Relaxed point defects in PoS14Ca15 (Immm)

Each is one defect in a periodic cell, named by the atoms that it adds and removes. Nearby atoms may have rearranged, and its site needn't be the most stable one. Unless it was free, the lattice is the bulk crystal's, which may come from another functional.

One S vacancy (Ca45Po3S41), relaxed in r2SCANh:
89
Lattice="12.2009 0 0 -6.1004 -10.1775 8.6391 6.1004 -10.1775 -8.6391" pbc="T T T"
S 4.066 -12.254 -5.704
S 8.134 -12.254 -5.704
S 12.201 -12.251 -5.705
S 4.07 -8.103 -5.702
S 8.131 -8.103 -5.702
S 12.201 -8.101 -5.704
Ca 6.1 -10.179 -5.588
Ca 10.167 -10.176 -5.589
Ca 14.235 -10.176 -5.589
Ca 4.065 -16.276 -2.91
Ca 8.136 -16.276 -2.91
Ca 12.201 -16.28 -2.927
S 2.027 -14.25 -2.863
S 10.174 -14.25 -2.863
S 6.1 -14.247 -2.867
Ca 4.066 -12.234 -2.863
Ca 8.135 -12.234 -2.863
Ca 12.201 -12.233 -2.864
Ca 4.067 -8.126 -2.861
Ca 8.134 -8.126 -2.861
Ca 12.201 -8.124 -2.863
S 2.035 -6.11 -2.866
S 6.1 -6.11 -2.862
S 10.166 -6.11 -2.866
Ca 4.068 -4.081 -2.909
Ca 8.133 -4.081 -2.909
Ca 12.201 -4.081 -2.91
S 2.033 -10.179 -2.822
S 6.1 -10.181 -2.821
S 10.168 -10.179 -2.822
Po 0 -20.342 0
Po 4.053 -20.334 0
Po 8.148 -20.334 0
Ca 6.1 -18.054 0
Ca 2.009 -18.026 0
Ca 10.192 -18.026 0
S 4.066 -16.152 0
S 8.135 -16.152 0
Ca 2.027 -14.185 0
Ca 6.1 -14.171 0
Ca 10.174 -14.185 0
S 0 -12.204 0
S 4.059 -12.197 0
S 8.142 -12.197 0
Ca 2.033 -10.18 0
Ca 6.1 -10.184 0
Ca 10.168 -10.18 0
S 0 -8.169 0
S 4.068 -8.17 0
S 8.133 -8.17 0
Ca 2.036 -6.18 0
Ca 6.1 -6.181 0
Ca 10.165 -6.18 0
S 0 -4.198 0
S 4.07 -4.194 0
S 8.131 -4.194 0
Ca 2.034 -2.295 0
Ca 6.1 -2.282 0
Ca 10.167 -2.295 0
S 2.033 -10.179 2.822
S 6.1 -10.181 2.821
S 10.168 -10.179 2.822
Ca 0 -16.28 2.927
Ca 4.065 -16.276 2.91
Ca 8.136 -16.276 2.91
S 2.027 -14.25 2.863
S 10.174 -14.25 2.863
S 6.1 -14.247 2.867
Ca 0 -12.233 2.864
Ca 4.066 -12.234 2.863
Ca 8.135 -12.234 2.863
Ca 0 -8.124 2.863
Ca 4.067 -8.126 2.861
Ca 8.134 -8.126 2.861
S 2.035 -6.11 2.866
S 6.1 -6.11 2.862
S 10.166 -6.11 2.866
Ca 0 -4.081 2.91
Ca 4.068 -4.081 2.909
Ca 8.133 -4.081 2.909
Ca -2.034 -10.176 5.589
Ca 2.034 -10.176 5.589
Ca 6.1 -10.179 5.588
S 0 -12.251 5.705
S 4.066 -12.254 5.704
S 8.134 -12.254 5.704
S 0 -8.101 5.704
S 4.07 -8.103 5.702
S 8.131 -8.103 5.702
